Relaxed structures: RbCd2AsSe

In RbCd2AsSe, every Se atom was replaced by S or Te. Each began in the structure of RbCd2AsSe, and the atoms and the lattice relaxed within its symmetry.

RbCd2AsTe (I-4m2), held on the lattice of RbCd2AsSe, relaxed in PBE (VASP):
{"group": "I-4m2", "cell": {"a": 4.776, "c": 15.391}, "sites": [["As", "2b", 0, 0, 0.5], ["Cd", "4f", 0, 0.5, 0.0715], ["Rb", "2d", 0, 0.5, 0.75], ["Te", "2c", 0, 0.5, 0.25]]}
